Ti3SbGa2N2 (P3m1)

Ti3SbGa2N2 was modelled from Ti3TaGa2N2 (P3m1; itself a constructed crystal) by replacing Ta by Sb.

How was it computed?
The DFT code relaxed the cell in r2SCAN, with the DFT code's soft PAW datasets, plane waves to 500 eV, Gaussian smearing of 0.1 eV. A copy was also relaxed with the hybrid HSE06 and PBEsol.

Computing times, on virtual CPUs of a shared Intel Xeon server
Method | k-points | One run
r2SCAN | 15×15×3 | 96 s on 1 CPU
PBEsol | 15×15×3 | 83 s on 1 CPU
r2SCAN+SOC | 15×15×3 | 2.7 min on 2 CPUs
HSE06 | 12×12×3 | 77 s on 8 CPUs
One run is the wall time to compute the 8-atom cell from scratch, at fixed geometry with those k-points, plus any analysis of its bands, orbitals and charges, which differs between methods.

An atom moved by 0.9 Å as the cell relaxed, so its bonds may not be those that it was built with. A machine-learned potential finds that this structure, once disturbed, distorts and gains at least 51 meV per atom. HSE06 tends to make a metal's bands too wide and its moments too large, so a GGA is often nearer to measurement. The density of states is a broadened average over interpolated bands, and can be 20% or more from the value at the Fermi level itself.

Where are the atoms?
The crystal is trigonal (P3m1). Its primitive cell in fractional coordinates:
a, b, c = 3.093, 3.093, 15.072 Å; α, β, γ = 90°, 90°, 120°
N 0.6667 0.3333 0.3999
N 0.6667 0.3333 0.9881
Ti 0 0 0.0319
Ti 0 0 0.3258
Ti 0.3333 0.6667 0.4725
Ga 0 0 0.6125
Ga 0.3333 0.6667 0.1835
Sb 0.3333 0.6667 0.773

What does the calculation predict?
Formation energy (eV/atom): r2SCAN gives −0.865, HSE06 gives −0.838, PBEsol gives −0.874
Volume per atom (Å³): r2SCAN gives 15.61, HSE06 gives 15.59, PBEsol gives 15.05
Density of states at E_F (states/eV per atom): r2SCAN gives 0.45, HSE06 gives 0.32, PBEsol gives 0.53
Highest phonon at Γ (cm⁻¹): r2SCAN gives 592, PBEsol gives 591

It has no band gap in r2SCAN. It has none in HSE06 either.

What is known of its stability?
At 0 K, r2SCAN finds it unstable, with imaginary vibration at the zone centre (down to 52i cm⁻¹).